Relaxed structures from a DFT study of Fe on Al's site in Al2O3 (R-3c)

They can include metastable forms, forms that only their symmetry keeps from distorting, and reference structures, such as a clean host or a free molecule. Many lattices were held, and may come from another functional. Learned potentials proposed many of the starting structures, and made any amorphous part.

A supercell with the defect (75 Al, 1 Fe and 114 O atoms, charge +1, net moment 2 μB), relaxed in HSE06:
190
Lattice="4.7596 10.9917 -4.3321 7.1393 -9.6178 -4.3321 -11.8989 -1.374 -4.3321" pbc="T T T"
Al 0 0 -11.073
Al 0.003 -2.748 -10.583
Al -2.382 1.372 -10.584
Al 2.379 1.375 -10.585
O -0.924 -4.121 -9.752
O -3.107 -2.859 -9.753
O -0.729 -1.262 -9.752
O 4.03 -1.261 -9.751
O 1.457 -0.001 -9.751
O -0.729 1.261 -9.752
O 4.03 1.261 -9.751
O -3.108 2.86 -9.751
O -0.923 4.12 -9.752
O -3.111 -5.385 -9.749
O 1.652 -2.859 -9.748
O -3.302 -0.001 -9.748
O 6.219 -0.002 -9.748
O 1.65 2.859 -9.748
O -3.108 5.385 -9.748
Al -4.759 -5.495 -8.904
Al -0.001 -5.496 -8.906
Al -2.381 -1.375 -8.909
Al 2.381 -1.374 -8.908
Al 7.136 -1.375 -8.904
Al -4.759 2.748 -8.906
Al 0 2.748 -8.909
Al 4.758 2.747 -8.906
Al -2.377 6.867 -8.904
Al -4.747 -8.234 -8.401
Al -2.382 -4.123 -8.425
Al 2.38 -4.123 -8.422
Al -4.761 0 -8.422
Al 0 0 -8.428
Al 4.76 -0.001 -8.425
Al 9.494 0.005 -8.398
Al -2.38 4.123 -8.425
Al 2.38 4.123 -8.423
Al -4.752 8.228 -8.404
O -3.839 -9.619 -7.587
O -6.407 -8.365 -7.593
O -1.653 -8.355 -7.583
O -4.027 -6.755 -7.58
O 0.729 -6.757 -7.581
O -6.216 -5.5 -7.585
O -1.457 -5.494 -7.582
O 3.305 -5.498 -7.581
O -4.032 -4.233 -7.583
O 0.73 -4.233 -7.58
O 5.491 -4.237 -7.579
O -6.414 -2.637 -7.58
O -1.653 -2.636 -7.584
O 3.107 -2.638 -7.579
O 7.871 -2.633 -7.586
O -3.838 -1.373 -7.58
O 0.921 -1.373 -7.58
O 5.681 -1.376 -7.582
O 10.446 -1.363 -7.596
O -6.413 -0.113 -7.581
O -1.65 -0.112 -7.58
O 3.108 -0.114 -7.582
O 7.858 -0.11 -7.579
O -4.031 1.484 -7.58
O 0.728 1.484 -7.58
O 5.485 1.486 -7.581
O 10.248 1.481 -7.59
O -6.217 2.747 -7.581
O -1.456 2.749 -7.584
O 3.3 2.749 -7.579
O 8.061 2.745 -7.582
O -4.03 4.008 -7.582
O 0.73 4.01 -7.579
O 5.486 4.011 -7.581
O -6.409 5.609 -7.581
O -1.649 5.607 -7.583
O 3.109 5.612 -7.58
O -3.835 6.864 -7.58
O 0.925 6.875 -7.578
O -6.408 8.135 -7.59
O -1.654 8.132 -7.584
O -4.039 9.729 -7.593
Al -0.002 -2.75 -6.752
Al -2.381 1.376 -6.75
Al 2.381 1.373 -6.75
Al -7.139 -6.872 -6.741
Al -2.376 -6.866 -6.736
Al 2.377 -6.87 -6.738
Al -4.761 -2.75 -6.741
Al 4.761 -2.749 -6.741
Al 9.52 -2.746 -6.742
Al -7.138 1.376 -6.738
Al 7.131 1.376 -6.734
Al -4.757 5.491 -6.735
Al 0 5.498 -6.741
Al 4.761 5.495 -6.738
Al -2.382 9.618 -6.741
Al 2.372 -9.616 -6.257
Al -4.761 -5.495 -6.257
Al 0 -5.498 -6.259
Al 4.75 -5.495 -6.257
Al -7.133 -1.366 -6.256
Al -2.389 -1.377 -6.265
Al 2.386 -1.38 -6.264
Al 7.137 -1.377 -6.256
Al -4.761 2.748 -6.258
Al 4.759 2.75 -6.258
Al -9.516 2.752 -6.257
Al 0.001 2.757 -6.265
Al -2.378 6.87 -6.257
Al 2.384 6.862 -6.256
Al 7.142 6.864 -6.257
O 4.036 -9.738 -5.418
O 6.408 -8.163 -5.434
O 1.651 -8.132 -5.415
O -0.923 -6.869 -5.414
O 3.838 -6.875 -5.415
O -3.111 -5.609 -5.414
O 1.651 -5.606 -5.414
O 6.405 -5.627 -5.41
O -5.49 -4.009 -5.417
O -0.733 -4.01 -5.416
O 4.029 -4.011 -5.415
O 6.217 -2.753 -5.417
O -8.069 -2.738 -5.41
O -3.303 -2.748 -5.415
O 1.451 -2.737 -5.4
O -10.258 -1.468 -5.441
O -5.487 -1.484 -5.416
O -0.733 -1.489 -5.417
O 4.031 -1.488 -5.415
O -7.871 0.113 -5.415
O -3.098 0.112 -5.403
O 1.653 0.108 -5.414
O 6.412 0.11 -5.414
O -10.452 1.373 -5.419
O -5.68 1.374 -5.414
O -0.922 1.379 -5.417
O 3.838 1.37 -5.415
O -7.869 2.636 -5.415
O -3.106 2.639 -5.415
O 1.644 2.625 -5.4
O 6.409 2.635 -5.415
O -5.488 4.234 -5.414
O -0.728 4.235 -5.415
O 4.028 4.234 -5.414
O -3.301 5.498 -5.414
O 1.459 5.495 -5.415
O 6.216 5.497 -5.415
O -0.725 6.76 -5.417
O 4.035 6.766 -5.415
O 1.671 8.364 -5.41
O 6.416 8.363 -5.418
O 3.871 9.639 -5.446
Al 4.739 -8.251 -4.564
Al -2.389 -4.126 -4.575
Al 2.38 -4.123 -4.572
Al -9.517 0.018 -4.567
Al -4.761 0.001 -4.573
Al -0.005 0.001 -4.648
Al 4.767 -0.007 -4.575
Al -2.378 4.131 -4.575
Al 2.38 4.122 -4.572
Al 4.78 8.232 -4.559
Al 2.375 -6.869 -4.09
Al -0.017 -2.773 -4.108
Al 4.762 -2.751 -4.094
Al -4.764 -2.749 -4.095
Al -7.137 1.376 -4.09
Al -2.393 1.401 -4.104
Al 2.411 1.371 -4.105
Al 0.001 5.498 -4.094
Al 4.76 5.492 -4.09
O -4.033 -1.262 -3.25
O -1.451 -0.013 -3.255
O 3.108 5.384 -3.25
O 3.107 -5.384 -3.25
O 0.921 -4.116 -3.247
O -1.648 -2.852 -3.246
O 3.109 -2.86 -3.248
O 0.738 -1.243 -3.246
O -6.217 0.001 -3.25
O 3.298 -0.002 -3.247
O -4.027 1.261 -3.247
O 0.712 1.252 -3.246
O -1.646 2.855 -3.247
O 3.105 2.855 -3.247
O 0.922 4.121 -3.249
Al -2.406 -1.39 -2.405
Al 2.411 -1.385 -2.394
Al -0.005 2.776 -2.397
Fe -0.002 -0.007 -2.003

A supercell with the defect (75 Al, 1 Fe and 114 O atoms, charge +1, net moment 4 μB), relaxed in HSE06:
190
Lattice="4.7596 10.9917 -4.3321 7.1393 -9.6178 -4.3321 -11.8989 -1.374 -4.3321" pbc="T T T"
Al -0.004 -0.005 -11.068
Al 0.001 -2.748 -10.586
Al -2.384 1.374 -10.574
Al 2.377 1.374 -10.581
O 4.03 1.267 -9.755
O -3.109 -5.387 -9.749
O -0.921 -4.124 -9.748
O -3.108 -2.861 -9.748
O 1.651 -2.86 -9.746
O -0.729 -1.263 -9.747
O 4.03 -1.258 -9.75
O -3.303 0 -9.743
O 1.456 0.001 -9.749
O 6.215 0.003 -9.749
O -0.728 1.264 -9.746
O -3.111 2.861 -9.738
O 1.65 2.859 -9.749
O -0.923 4.121 -9.743
O -3.111 5.384 -9.743
Al -4.751 -5.474 -8.886
Al 0.005 -5.493 -8.901
Al -2.38 -1.375 -8.906
Al 2.38 -1.374 -8.907
Al 7.139 -1.364 -8.906
Al -4.761 2.748 -8.901
Al 0.001 2.748 -8.902
Al 4.761 2.748 -8.908
Al -2.381 6.871 -8.907
Al -4.792 -8.243 -8.364
Al -2.372 -4.12 -8.422
Al 2.38 -4.119 -8.422
Al -4.758 0 -8.422
Al 0.002 -0.003 -8.422
Al 4.759 0.001 -8.425
Al 9.518 -0.003 -8.42
Al -2.381 4.122 -8.418
Al 2.381 4.121 -8.423
Al -4.762 8.232 -8.422
O -3.838 -9.614 -7.587
O -6.427 -8.357 -7.563
O -1.67 -8.352 -7.609
O -4.029 -6.763 -7.583
O 0.732 -6.76 -7.583
O -6.217 -5.493 -7.574
O -1.455 -5.497 -7.583
O 3.335 -5.511 -7.582
O -4.026 -4.235 -7.581
O 0.736 -4.237 -7.579
O 5.49 -4.247 -7.575
O -6.409 -2.636 -7.582
O -1.648 -2.637 -7.582
O 3.113 -2.64 -7.581
O 7.867 -2.631 -7.583
O -3.836 -1.375 -7.582
O 0.925 -1.375 -7.581
O 5.682 -1.373 -7.584
O 10.442 -1.372 -7.58
O -6.411 -0.111 -7.582
O -1.648 -0.113 -7.58
O 3.11 -0.113 -7.584
O 7.868 -0.109 -7.581
O -4.029 1.487 -7.572
O 0.728 1.485 -7.579
O 5.488 1.487 -7.583
O 10.243 1.486 -7.577
O -6.216 2.75 -7.579
O -1.456 2.748 -7.573
O 3.301 2.748 -7.582
O 8.056 2.75 -7.58
O -4.028 4.009 -7.569
O 0.729 4.008 -7.579
O 5.487 4.011 -7.585
O -6.41 5.608 -7.579
O -1.651 5.607 -7.578
O 3.108 5.606 -7.582
O -3.837 6.869 -7.582
O 0.922 6.87 -7.583
O -6.411 8.133 -7.581
O -1.652 8.134 -7.582
O -4.035 9.727 -7.583
Al -7.149 -6.862 -6.727
Al -2.378 -6.866 -6.737
Al 2.381 -6.878 -6.739
Al 0.003 -2.75 -6.739
Al -4.759 -2.747 -6.739
Al 4.761 -2.738 -6.737
Al 9.518 -2.733 -6.74
Al -7.134 1.373 -6.744
Al -2.375 1.37 -6.749
Al 2.382 1.372 -6.749
Al 7.137 1.373 -6.737
Al -4.761 5.498 -6.739
Al 0.002 5.498 -6.75
Al 4.759 5.496 -6.741
Al -2.38 9.62 -6.74
Al 2.38 -9.62 -6.258
Al 0.003 -5.498 -6.256
Al -7.139 -1.375 -6.261
Al -2.381 -1.382 -6.263
Al 2.382 -1.377 -6.259
Al 7.139 -1.371 -6.258
Al -4.755 2.748 -6.252
Al 0.001 2.746 -6.258
Al 4.765 2.747 -6.263
Al -9.482 2.79 -6.283
Al -2.38 6.881 -6.265
Al 2.382 6.872 -6.261
Al 7.137 6.871 -6.253
Al -4.762 -5.494 -6.246
Al 4.735 -5.466 -6.228
O -10.466 1.392 -5.454
O 4.03 -9.732 -5.414
O 6.415 -8.165 -5.369
O 1.656 -8.131 -5.418
O -0.922 -6.874 -5.421
O 3.848 -6.871 -5.418
O -3.109 -5.61 -5.416
O 1.659 -5.607 -5.419
O 6.373 -5.596 -5.362
O -5.49 -4.009 -5.414
O -0.727 -4.014 -5.415
O 4.023 -3.998 -5.409
O -8.065 -2.746 -5.415
O -3.303 -2.749 -5.416
O 1.456 -2.747 -5.414
O 6.217 -2.749 -5.416
O -10.253 -1.484 -5.418
O -5.491 -1.486 -5.417
O -0.732 -1.492 -5.417
O 4.032 -1.484 -5.416
O -7.878 0.114 -5.421
O -3.109 0.108 -5.417
O 1.654 0.112 -5.417
O 6.412 0.112 -5.416
O -5.682 1.374 -5.415
O -0.916 1.367 -5.404
O 3.84 1.375 -5.416
O -7.867 2.639 -5.418
O -3.09 2.637 -5.392
O 1.649 2.638 -5.407
O 6.412 2.636 -5.413
O -5.479 4.232 -5.406
O -0.73 4.23 -5.404
O 4.037 4.233 -5.42
O -3.304 5.509 -5.417
O 1.456 5.496 -5.419
O 6.219 5.496 -5.412
O -0.731 6.76 -5.415
O 4.031 6.756 -5.415
O 1.649 8.355 -5.416
O 6.408 8.357 -5.413
O 3.833 9.607 -5.411
Al 4.732 -8.253 -4.553
Al -2.381 -4.123 -4.575
Al 2.373 -4.118 -4.566
Al -9.509 -0.034 -4.557
Al -4.767 -0.005 -4.575
Al 0.005 -0.025 -4.588
Al 4.767 -0.003 -4.576
Al 2.396 4.128 -4.602
Al -2.388 4.158 -4.602
Al 4.758 8.238 -4.569
Al 2.374 -6.865 -4.088
Al -0.004 -2.757 -4.092
Al -4.76 -2.749 -4.093
Al 4.757 -2.744 -4.086
Al -2.384 1.328 -4.117
Al -7.139 1.376 -4.096
Al 2.408 1.373 -4.111
Al -0.009 5.526 -4.109
Al 4.769 5.499 -4.095
O -4.033 -1.261 -3.25
O -6.219 0.004 -3.253
O 3.304 0.001 -3.252
O -4.018 1.262 -3.25
O 3.103 2.87 -3.251
O 0.932 4.166 -3.252
O 3.11 5.393 -3.256
O 3.107 -5.383 -3.249
O 0.922 -4.124 -3.249
O -1.652 -2.861 -3.25
O 3.108 -2.86 -3.246
O 0.729 -1.269 -3.249
O -1.451 -0.006 -3.242
O 0.752 1.224 -3.25
O -1.597 2.829 -3.216
Al -2.387 -1.382 -2.405
Al 2.385 -1.376 -2.409
Fe 0.011 2.746 -2.39
Al -0.005 -0.039 -1.919
